Relaxed structures: P63/mmc InGaO3(10-10) on R-3m RbTmS2(0001)

2 cells of InGaO3(10-10) on 6 of RbTmS2(0001), with [1-210] along [1-100]; the film is strained by +3.8% and −0.7% in the plane and −1.6% along its normal. The learned potential PET-MAD placed the film on the substrate, for up to three pairs of terminations. DFT then relaxed up to 6 Å on each side of the interface, with the rest of the substrate held and the rest of the film rigid, and the same atoms of each slab alone.

The interface (28 Ga, 28 In, 84 O, 18 Rb, 36 S and 18 Tm atoms), relaxed in r2SCAN+rVV10:
212
Lattice="-5.9726 -3.4483 0 5.9726 -10.3448 0 0 0 57.6" pbc="T T F"
Rb 1.97 -10.357 6.821
Rb -0.021 -6.909 6.821
Rb -2.012 -3.461 6.821
S -0.002 -11.493 8.907
S 3.976 -11.495 8.889
S -1.993 -8.045 8.907
S 1.986 -8.047 8.889
S -3.984 -4.596 8.907
S -0.005 -4.599 8.889
Tm 1.97 -12.654 10.406
Tm -0.021 -9.206 10.406
Tm 3.991 -9.191 10.375
Tm -2.012 -5.757 10.406
Tm 2 -5.742 10.375
Tm 0.009 -2.294 10.375
S 5.959 -10.35 11.9
S 2 -10.337 11.9
S 0.009 -6.889 11.9
S 3.968 -6.902 11.9
S 1.977 -3.454 11.9
S -1.982 -3.44 11.9
Rb 0 -11.494 14.223
Rb -1.991 -8.046 14.223
Rb 1.991 -8.046 14.223
Rb -3.982 -4.598 14.223
Rb 0 -4.598 14.223
Rb -1.991 -1.149 14.223
S 0 -9.195 16.572
S 3.982 -9.195 16.572
S -1.991 -5.747 16.572
S 1.991 -5.747 16.572
S -3.982 -2.299 16.572
S 0 -2.299 16.572
Tm 1.991 -10.345 18.025
Tm 0 -6.896 18.025
Tm 3.982 -6.897 18.025
Tm -1.991 -3.448 18.025
Tm 1.991 -3.448 18.025
Tm 0 0 18.025
S 0 -11.494 19.478
S -1.991 -8.046 19.478
S 1.991 -8.046 19.478
S -3.982 -4.598 19.478
S 0 -4.598 19.478
S -1.991 -1.149 19.478
Rb 0 -9.195 21.828
Rb 3.982 -9.195 21.828
Rb -1.991 -5.747 21.828
Rb 1.991 -5.747 21.828
Rb -3.982 -2.299 21.828
Rb 0 -2.299 21.828
S 0.003 -13.784 24.174
S -1.986 -10.34 24.174
S 1.973 -10.35 24.171
S -3.972 -6.886 24.172
S -0.012 -6.902 24.172
S -2.006 -3.45 24.173
Tm 3.987 -11.479 25.633
Tm 2.002 -8.041 25.634
Tm 0.013 -4.586 25.625
Tm -0.026 -11.504 25.664
Tm -2.008 -8.056 25.656
Tm -4.004 -4.599 25.656
S 1.985 -12.625 27.08
S 0.006 -9.2 27.078
S 3.965 -9.2 27.083
S -1.99 -5.74 27.074
S 1.986 -5.743 27.058
S -0.004 -2.297 27.055
Rb 0.004 -6.915 29.197
Rb -2.006 -3.422 29.186
Rb 1.973 -10.333 29.292
O -1.495 -7.628 31.765
O 1.338 -5.991 31.766
O -3.456 -4.502 31.756
O -0.389 -2.731 31.758
Ga -2.501 -6.077 32.048
Ga 0.499 -4.345 32.055
In 3.308 -5.781 32.745
In 0.417 -0.776 32.743
In 0.563 -7.925 32.791
In -2.311 -2.949 32.816
O 1.805 -10.077 32.852
O 5.172 -9.013 32.907
O -1.075 -5.085 32.877
O 2.063 -3.62 32.862
Ga 0.497 -11.257 33.609
O -0.667 -9.577 33.572
Ga 3.481 -9.534 33.609
O 2.609 -7.686 33.571
O -4.31 -2.591 33.581
O -1.621 -1.039 33.581
O 0.99 -1.771 34.633
O -0.003 -6.944 34.658
Ga -0.976 -5.26 34.766
O 2.944 -5.152 34.783
O -1.951 -3.574 34.831
Ga 1.968 -3.459 34.756
O 0.494 -11.251 35.571
O 3.477 -9.528 35.571
In -0.99 -8.721 35.579
In 2.03 -6.978 35.579
O -2.493 -6.089 35.554
O 0.501 -4.36 35.553
In -4.005 -3.445 35.581
In -1.035 -1.731 35.581
O 2.948 -12.059 36.52
Ga 1.985 -10.389 36.516
O 5.941 -10.347 36.493
O 1.017 -8.711 36.491
Ga 4.974 -8.669 36.513
O 4.011 -6.998 36.52
Ga -2.493 -6.081 37.44
Ga 0.494 -4.357 37.44
O -1.511 -7.766 37.482
O 1.475 -6.042 37.482
O -3.474 -4.398 37.48
O -0.487 -2.673 37.48
O -0.999 -5.22 38.349
O 1.987 -3.495 38.349
In 0.493 -7.807 38.412
In 3.479 -6.083 38.412
In -2.491 -2.633 38.41
In 0.495 -0.909 38.41
O 1.987 -10.393 38.47
O 4.974 -8.669 38.47
O 1.476 -12.938 39.339
O 4.463 -11.214 39.339
O -0.488 -9.57 39.341
O 2.498 -7.846 39.341
Ga 0.494 -11.255 39.38
Ga 3.48 -9.53 39.38
O -0.018 -6.904 40.313
Ga -1 -5.219 40.271
O 2.968 -5.18 40.313
O -1.98 -3.535 40.311
Ga 1.987 -3.495 40.271
O 1.006 -1.811 40.311
In -1 -8.669 41.243
In 1.986 -6.945 41.243
O -2.492 -6.082 41.18
O 0.494 -4.358 41.18
In -3.985 -3.495 41.241
In -0.998 -1.771 41.241
O 0.494 -11.255 41.301
O 3.481 -9.531 41.301
O 2.969 -12.076 42.171
Ga 1.987 -10.393 42.211
O 5.956 -10.352 42.171
O 1.005 -8.709 42.172
Ga 4.973 -8.668 42.211
O 3.992 -6.984 42.172
O -1.511 -7.766 43.144
Ga -2.493 -6.081 43.102
O 1.475 -6.042 43.144
O -3.474 -4.398 43.142
Ga 0.494 -4.357 43.102
O -0.487 -2.673 43.142
O -0.999 -5.22 44.011
O 1.987 -3.495 44.011
O 1.987 -10.393 44.133
O 4.974 -8.669 44.133
In 0.493 -7.807 44.074
In 3.479 -6.083 44.074
In -2.491 -2.633 44.072
In 0.495 -0.909 44.072
O 1.476 -12.938 45.002
Ga 0.494 -11.255 45.042
O 4.463 -11.214 45.002
O -0.488 -9.57 45.004
Ga 3.48 -9.53 45.042
O 2.498 -7.846 45.004
O -0.028 -6.906 45.981
Ga -0.997 -5.22 45.965
O 2.958 -5.182 45.981
O -1.97 -3.537 45.978
Ga 1.989 -3.496 45.965
O 1.016 -1.813 45.978
O 0.495 -11.253 46.92
O 3.481 -9.529 46.92
In -1.025 -8.628 46.909
In 1.961 -6.904 46.909
O -2.489 -6.084 46.884
O 0.497 -4.359 46.884
In -3.96 -3.537 46.905
In -0.974 -1.813 46.905
O 2.956 -12.068 47.747
Ga 1.988 -10.392 47.71
O 5.942 -10.344 47.747
O 1.018 -8.718 47.749
Ga 4.975 -8.668 47.71
O 4.004 -6.994 47.749
Ga -2.491 -6.081 48.849
Ga 0.495 -4.357 48.849
O -1.439 -7.905 48.939
O 1.548 -6.181 48.939
O -3.544 -4.259 48.931
O -0.557 -2.534 48.931
O -1.003 -5.208 49.513
O 1.983 -3.484 49.513
O 1.99 -10.39 49.607
O 4.976 -8.665 49.607
In 0.593 -7.974 49.738
In 3.579 -6.25 49.738
In -2.582 -2.474 49.734
In 0.405 -0.75 49.734
Ga 0.498 -11.255 50.423
Ga 3.485 -9.531 50.423
O 1.41 -12.831 50.742
O 4.396 -11.107 50.742
O -0.412 -9.68 50.748
O 2.574 -7.956 50.748

The strained slab of P63/mmc InGaO3(10-10) alone (28 Ga, 28 In and 84 O atoms), relaxed in r2SCAN+rVV10:
140
Lattice="-5.9726 -3.4483 0 5.9726 -10.3448 0 0 0 32" pbc="T T F"
O -1.511 -7.63 6.534
O 1.341 -5.982 6.533
O -3.48 -4.529 6.533
O -0.36 -2.728 6.533
Ga -2.496 -6.079 6.807
Ga 0.491 -4.355 6.807
In 0.557 -7.919 7.5
In 3.295 -5.766 7.503
In -2.316 -2.945 7.502
In 0.423 -0.792 7.499
O -1.081 -5.082 7.61
O 2.062 -3.628 7.61
O 1.782 -10.043 7.668
O 5.169 -9.012 7.668
O -0.683 -9.568 8.306
O 2.605 -7.669 8.305
O -4.31 -2.59 8.304
O -1.626 -1.04 8.305
Ga 0.489 -11.251 8.351
Ga 3.476 -9.527 8.351
O -0.009 -6.939 9.383
O 0.987 -1.77 9.383
Ga -0.983 -5.253 9.496
O 2.936 -5.143 9.543
O -1.958 -3.566 9.543
Ga 1.962 -3.457 9.496
O 0.489 -11.252 10.312
O 3.476 -9.528 10.312
In -0.991 -8.718 10.308
In 2.023 -6.978 10.308
O -2.497 -6.079 10.286
O 0.49 -4.355 10.286
In -4.003 -3.44 10.307
In -1.045 -1.732 10.307
Ga 1.98 -10.386 11.246
O 5.939 -10.347 11.222
O 1.012 -8.707 11.223
Ga 4.971 -8.669 11.246
O 2.944 -12.057 11.251
O 4.007 -6.997 11.252
O -1.516 -7.764 12.212
Ga -2.498 -6.079 12.17
O 1.47 -6.039 12.212
O -3.478 -4.395 12.211
Ga 0.489 -4.355 12.17
O -0.492 -2.671 12.211
In 0.488 -7.804 13.142
In 3.474 -6.08 13.142
O -1.004 -5.217 13.079
O 1.982 -3.493 13.079
In -2.496 -2.631 13.14
In 0.49 -0.907 13.14
O 1.982 -10.39 13.201
O 4.969 -8.666 13.201
O 1.471 -12.936 14.07
Ga 0.489 -11.252 14.111
O 4.458 -11.212 14.07
O -0.493 -9.568 14.072
Ga 3.475 -9.528 14.111
O 2.494 -7.844 14.072
O -0.023 -6.902 15.043
Ga -1.004 -5.217 15.002
O 2.963 -5.177 15.043
O -1.985 -3.533 15.042
Ga 1.982 -3.493 15.002
O 1.001 -1.809 15.042
O -2.497 -6.079 15.911
O 0.489 -4.355 15.911
O 0.489 -11.252 16.032
O 3.476 -9.528 16.032
In -1.005 -8.666 15.973
In 1.981 -6.942 15.973
In -3.989 -3.493 15.971
In -1.003 -1.769 15.971
O 2.965 -12.074 16.901
Ga 1.982 -10.39 16.942
O 5.951 -10.349 16.901
O 1 -8.706 16.903
Ga 4.968 -8.666 16.942
O 3.987 -6.982 16.903
Ga -2.498 -6.079 17.833
Ga 0.489 -4.355 17.833
O -1.516 -7.764 17.875
O 1.47 -6.039 17.875
O -3.478 -4.395 17.873
O -0.492 -2.671 17.873
O -1.004 -5.217 18.742
O 1.982 -3.493 18.742
In 0.488 -7.804 18.805
In 3.474 -6.08 18.805
In -2.496 -2.631 18.803
In 0.49 -0.907 18.803
O 1.982 -10.39 18.863
O 4.969 -8.666 18.863
O 1.471 -12.936 19.732
O 4.458 -11.212 19.732
O -0.493 -9.568 19.734
O 2.494 -7.844 19.734
Ga 0.489 -11.252 19.773
Ga 3.475 -9.528 19.773
O -0.033 -6.904 20.712
Ga -1.002 -5.218 20.695
O 2.954 -5.18 20.712
O -1.975 -3.535 20.709
Ga 1.984 -3.493 20.695
O 1.011 -1.811 20.709
In -1.03 -8.625 21.639
In 1.956 -6.901 21.639
O -2.494 -6.081 21.615
O 0.492 -4.357 21.615
In -3.965 -3.535 21.636
In -0.979 -1.811 21.636
O 0.49 -11.251 21.651
O 3.476 -9.527 21.651
Ga 1.983 -10.39 22.441
Ga 4.97 -8.666 22.441
O 2.951 -12.066 22.477
O 5.937 -10.341 22.477
O 1.013 -8.715 22.48
O 3.999 -6.991 22.48
Ga -2.496 -6.078 23.58
Ga 0.49 -4.354 23.58
O -1.444 -7.903 23.67
O 1.543 -6.179 23.67
O -3.549 -4.256 23.662
O -0.562 -2.532 23.662
O -1.008 -5.206 24.244
O 1.978 -3.482 24.244
O 1.985 -10.387 24.338
O 4.971 -8.663 24.338
In 0.588 -7.972 24.468
In 3.574 -6.248 24.468
In -2.587 -2.472 24.464
In 0.4 -0.748 24.464
Ga 0.494 -11.252 25.154
Ga 3.48 -9.528 25.154
O 1.405 -12.829 25.472
O 4.391 -11.105 25.472
O -0.417 -9.677 25.479
O 2.569 -7.953 25.479
